Relaxed structures: Pnnm Pd2B(101) on Pmc21 InGaN2(010) [wurtzite (10-10)]

2 cells of Pd2B(101) on 3 of InGaN2(010), with [10-1] along [001]; the film is strained by −2.4% and −3.6% in the plane and +4.0% along its normal. The learned potential PET-MAD placed the film on the substrate, for up to three pairs of terminations. DFT then relaxed up to 6 Å on each side of the interface, with the rest of the substrate held and the rest of the film rigid, and the same atoms of each slab alone.

The interface (20 B, 24 Ga, 24 In, 48 N and 40 Pd atoms), relaxed in r2SCAN+rVV10:
156
Lattice="0 5.4497 0 -10.0234 0 0 0 0 50.4" pbc="T T F"
N -10.022 3.218 7.568
N -6.681 3.218 7.568
N -3.34 3.218 7.568
In -6.683 5.247 7.793
In -3.342 5.247 7.793
In -0.001 5.247 7.793
Ga -8.351 2.714 8.406
Ga -5.01 2.714 8.406
Ga -1.669 2.714 8.406
N -8.354 0.776 8.608
N -5.013 0.776 8.608
N -1.672 0.776 8.608
N -8.353 3.503 10.259
N -5.012 3.503 10.259
N -1.671 3.503 10.259
Ga -8.353 5.433 10.431
Ga -5.011 5.433 10.431
Ga -1.67 5.433 10.431
N -6.682 0.567 11.284
N -3.341 0.567 11.284
N 0 0.567 11.284
In -6.682 2.741 11.329
In -3.341 2.741 11.329
In 0 2.741 11.329
N -6.682 3.278 13.431
N -3.341 3.278 13.431
N 0 3.278 13.431
In -6.682 5.449 13.365
In -3.341 5.449 13.365
In 0 5.449 13.365
Ga -8.353 2.717 14.34
Ga -5.012 2.717 14.34
Ga -1.671 2.717 14.34
N -8.353 0.774 14.439
N -5.012 0.774 14.439
N -1.671 0.774 14.439
N -8.353 3.499 16.116
N -5.012 3.499 16.116
N -1.671 3.499 16.116
Ga -8.353 5.442 16.215
Ga -5.012 5.442 16.215
Ga -1.671 5.442 16.215
N -6.682 0.553 17.124
N -3.341 0.553 17.124
N 0 0.553 17.124
In -6.682 2.724 17.19
In -3.341 2.724 17.19
In 0 2.724 17.19
In -6.682 5.449 19.213
In -3.341 5.449 19.213
In 0 5.449 19.213
N -6.682 3.278 19.279
N -3.341 3.278 19.279
N 0 3.278 19.279
Ga -8.353 2.717 20.188
Ga -5.012 2.717 20.188
Ga -1.671 2.717 20.188
N -8.353 0.774 20.287
N -5.012 0.774 20.287
N -1.671 0.774 20.287
N -8.353 3.499 21.965
N -5.012 3.499 21.965
N -1.671 3.499 21.965
Ga -8.353 5.442 22.064
Ga -5.012 5.442 22.064
Ga -1.671 5.442 22.064
N -6.682 0.553 22.973
N -3.341 0.553 22.973
N 0 0.553 22.973
In -6.682 2.724 23.038
In -3.341 2.724 23.038
In 0 2.724 23.038
In -10.02 5.434 25.04
In -6.662 0.001 25.058
In -3.364 0.002 25.075
N -10.019 3.273 25.117
N -6.683 3.282 25.121
N -3.356 3.273 25.152
Ga -8.346 2.718 26.028
Ga -1.655 2.707 26.004
N -8.358 0.782 26.084
N -1.656 0.769 26.11
Ga -5.049 2.714 26.068
N -5.02 0.771 26.18
Ga -8.262 0 27.833
N -8.346 3.52 27.778
N -1.637 3.493 27.782
N -5.091 3.508 27.856
Ga -1.704 5.426 27.863
Ga -5.05 0.003 28.007
N -3.312 0.554 28.723
N -10.013 0.551 28.785
N -6.728 0.625 28.797
In -3.349 2.699 28.768
In 0.001 2.866 28.951
In -6.733 2.771 29.055
B -9.683 0.402 30.123
Pd -7.674 0.466 30.837
Pd -2.722 0.537 30.817
Pd -8.626 3.066 31.129
Pd -3.712 3.362 31.216
B -6.912 4.165 31.441
B -1.848 4.155 31.452
B -4.353 1.45 31.561
Pd -0.17 5.187 32.016
Pd -6.109 2.412 32.199
Pd -1.049 2.399 32.185
Pd -5.262 5.213 32.312
Pd -8.585 1.617 33.471
Pd -3.542 1.616 33.526
Pd -7.649 4.365 33.483
Pd -2.5 4.417 33.528
B -6.881 2.558 34.205
B -1.784 2.576 34.165
B -9.358 5.328 34.15
B -4.302 5.265 34.212
Pd -6.063 0.789 34.931
Pd -1.031 0.814 34.93
Pd -5.095 3.487 34.899
Pd -0.05 3.521 34.876
Pd -8.602 0.025 36.175
Pd -3.59 0.025 36.175
Pd -7.589 2.751 36.174
Pd -2.577 2.751 36.174
B -6.843 0.946 36.894
B -1.831 0.946 36.894
B -9.348 3.668 36.893
B -4.336 3.668 36.893
Pd -5.083 1.863 37.612
Pd -0.071 1.863 37.612
Pd -6.096 4.588 37.613
Pd -1.084 4.588 37.613
Pd -7.597 1.098 38.876
Pd -2.585 1.098 38.876
Pd -8.593 3.822 38.876
Pd -3.581 3.822 38.876
B -9.356 2.03 39.599
B -4.345 2.03 39.599
B -6.837 4.756 39.6
B -1.825 4.756 39.6
Pd -5.085 0.231 40.298
Pd -0.073 0.231 40.298
Pd -6.094 2.956 40.298
Pd -1.082 2.956 40.298
Pd -8.536 2.152 41.584
Pd -3.525 2.152 41.584
Pd -7.652 4.879 41.583
Pd -2.64 4.879 41.583
B -9.352 0.446 42.371
B -4.341 0.446 42.371
B -6.84 3.175 42.372
B -1.828 3.175 42.372
Pd -6.144 1.302 42.813
Pd -1.132 1.302 42.813
Pd -5.034 4.026 42.812
Pd -0.023 4.026 42.812

The strained slab of Pnnm Pd2B(101) alone (20 B and 40 Pd atoms), relaxed in r2SCAN+rVV10:
60
Lattice="0 5.4497 0 -10.0234 0 0 0 0 25.6" pbc="T T F"
Pd -7.545 0.557 6.848
Pd -2.533 0.557 6.848
Pd -8.633 3.281 6.848
Pd -3.621 3.281 6.848
B -9.33 1.415 7.323
B -4.318 1.414 7.323
B -6.848 4.14 7.323
B -1.837 4.14 7.324
Pd -6.032 2.417 8.1
Pd -1.021 2.416 8.099
Pd -5.134 5.141 8.1
Pd -0.122 5.141 8.1
Pd -8.595 1.625 9.38
Pd -3.583 1.625 9.38
Pd -2.572 4.35 9.38
Pd -7.584 4.35 9.38
B -6.839 2.553 10.094
B -1.827 2.553 10.094
B -9.339 5.279 10.096
B -4.327 5.279 10.096
Pd -6.072 0.77 10.816
Pd -1.06 0.77 10.816
Pd -5.095 3.495 10.815
Pd -0.083 3.495 10.815
Pd -7.583 2.723 12.08
Pd -2.571 2.723 12.08
Pd -8.596 5.447 12.082
Pd -3.584 5.447 12.082
B -6.837 0.918 12.801
B -1.825 0.918 12.801
B -9.342 3.641 12.8
B -4.33 3.641 12.8
Pd -5.077 1.836 13.519
Pd -0.065 1.836 13.519
Pd -6.09 4.561 13.52
Pd -1.078 4.561 13.52
Pd -7.591 1.071 14.783
Pd -2.579 1.071 14.783
Pd -8.587 3.794 14.783
Pd -3.575 3.794 14.783
B -9.35 2.002 15.506
B -4.339 2.002 15.506
B -6.831 4.729 15.507
B -1.819 4.729 15.507
Pd -5.079 0.204 16.205
Pd -0.067 0.204 16.205
Pd -6.088 2.929 16.205
Pd -1.076 2.929 16.205
Pd -8.53 2.125 17.491
Pd -3.519 2.125 17.491
Pd -7.646 4.851 17.49
Pd -2.634 4.851 17.49
B -9.347 0.419 18.278
B -4.335 0.419 18.278
B -6.834 3.147 18.279
B -1.822 3.147 18.279
Pd -6.138 1.275 18.72
Pd -1.126 1.275 18.72
Pd -5.028 3.999 18.719
Pd -0.017 3.999 18.719

The interface (20 B, 24 Ga, 24 In, 48 N and 40 Pd atoms), relaxed in r2SCAN+rVV10:
156
Lattice="0 5.4497 0 -10.0234 0 0 0 0 50.4" pbc="T T F"
N -8.353 3.511 7.498
N -5.012 3.511 7.498
N -1.671 3.511 7.498
Ga -8.356 5.277 7.864
Ga -5.015 5.277 7.864
Ga -1.673 5.277 7.864
N -6.685 0.595 8.447
N -3.344 0.595 8.447
N -0.003 0.595 8.447
In -6.681 2.744 8.445
In -3.34 2.744 8.445
In 0.001 2.744 8.445
N -6.684 3.261 10.609
N -3.343 3.261 10.609
N -0.002 3.261 10.609
In -6.685 5.421 10.599
In -3.344 5.421 10.599
In -0.003 5.421 10.599
Ga -8.354 2.728 11.511
Ga -5.013 2.728 11.511
Ga -1.671 2.728 11.511
N -8.355 0.78 11.621
N -5.014 0.78 11.621
N -1.673 0.78 11.621
N -8.353 3.499 13.3
N -5.012 3.499 13.3
N -1.671 3.499 13.3
Ga -8.353 5.442 13.399
Ga -5.012 5.442 13.399
Ga -1.671 5.442 13.399
N -6.682 0.553 14.308
N -3.341 0.553 14.308
N 0 0.553 14.308
In -6.682 2.724 14.374
In -3.341 2.724 14.374
In 0 2.724 14.374
In -6.682 5.449 16.397
In -3.341 5.449 16.397
In 0 5.449 16.397
N -6.682 3.278 16.463
N -3.341 3.278 16.463
N 0 3.278 16.463
Ga -8.353 2.717 17.372
Ga -5.012 2.717 17.372
Ga -1.671 2.717 17.372
N -8.353 0.774 17.471
N -5.012 0.774 17.471
N -1.671 0.774 17.471
N -8.353 3.499 19.149
N -5.012 3.499 19.149
N -1.671 3.499 19.149
Ga -8.353 5.442 19.247
Ga -5.012 5.442 19.247
Ga -1.671 5.442 19.247
N -6.682 0.553 20.156
N -3.341 0.553 20.156
N 0 0.553 20.156
In -6.682 2.724 20.222
In -3.341 2.724 20.222
In 0 2.724 20.222
In -6.682 5.449 22.246
In -3.341 5.449 22.246
In 0 5.449 22.246
N -6.682 3.278 22.312
N -3.341 3.278 22.312
N 0 3.278 22.312
Ga -8.353 2.717 23.221
Ga -5.012 2.717 23.221
Ga -1.671 2.717 23.221
N -8.353 0.774 23.319
N -5.012 0.774 23.319
N -1.671 0.774 23.319
N -8.347 3.495 24.994
N -5.016 3.49 25.017
N -1.674 3.491 24.988
Ga -8.337 5.438 25.095
Ga -5.027 5.441 25.109
Ga -1.672 5.427 25.069
N -6.69 0.538 26.035
N -3.32 0.54 25.982
N -0.015 0.542 25.958
In -0.001 2.698 26.032
In -6.695 2.705 26.088
In -3.329 2.7 26.058
In -10.015 5.412 28.019
N -0.027 3.27 28.122
In -3.312 5.409 28.058
In -6.715 0.004 28.197
N -6.733 3.305 28.201
N -3.275 3.281 28.168
N -4.958 0.856 28.913
Ga -5 2.73 28.949
N -8.434 0.806 29.058
Ga -8.406 2.686 29.05
N -1.664 0.779 29.174
Ga -1.649 2.762 29.152
B -1.399 0.371 30.511
Pd -4.451 1.004 31.002
Pd -9.357 1.015 31.078
Pd -0.473 3.903 31.063
Pd -5.378 3.712 31.184
B -8.637 2.9 31.466
B -3.556 2.865 31.564
B -6.118 0.129 31.686
Pd -1.867 1.81 32.124
Pd -7.833 4.592 32.303
Pd -2.749 4.61 32.273
Pd -6.947 1.869 32.381
Pd -9.406 2.657 33.498
Pd -0.291 5.371 33.536
Pd -4.255 2.608 33.594
Pd -5.286 5.379 33.623
B -1.067 1.667 34.219
B -6.054 1.731 34.298
B -8.62 4.436 34.288
B -3.518 4.429 34.261
Pd -2.778 0.75 35.005
Pd -7.824 0.781 34.997
Pd -6.841 3.509 34.991
Pd -1.786 3.477 34.961
Pd -5.326 1.52 36.255
Pd -0.315 1.52 36.255
Pd -9.325 4.244 36.253
Pd -4.313 4.244 36.253
B -8.579 0.599 36.974
B -3.567 0.599 36.974
B -6.072 3.326 36.973
B -1.06 3.326 36.973
Pd -7.831 2.406 37.693
Pd -2.82 2.406 37.693
Pd -6.819 5.131 37.692
Pd -1.807 5.131 37.692
Pd -9.332 0.446 38.956
Pd -4.321 0.446 38.956
Pd -5.317 3.172 38.956
Pd -0.306 3.172 38.956
B -8.573 2.238 39.68
B -3.561 2.238 39.68
B -6.08 4.965 39.679
B -1.069 4.965 39.679
Pd -6.821 1.313 40.377
Pd -1.809 1.313 40.377
Pd -7.83 4.038 40.378
Pd -2.818 4.038 40.378
Pd -9.388 2.115 41.663
Pd -4.376 2.115 41.663
Pd -5.261 4.842 41.664
Pd -0.249 4.842 41.664
B -6.077 1.098 42.451
B -1.065 1.098 42.451
B -8.576 3.82 42.451
B -3.564 3.82 42.451
Pd -7.88 0.242 42.892
Pd -2.868 0.242 42.892
Pd -6.77 2.968 42.892
Pd -1.758 2.968 42.892
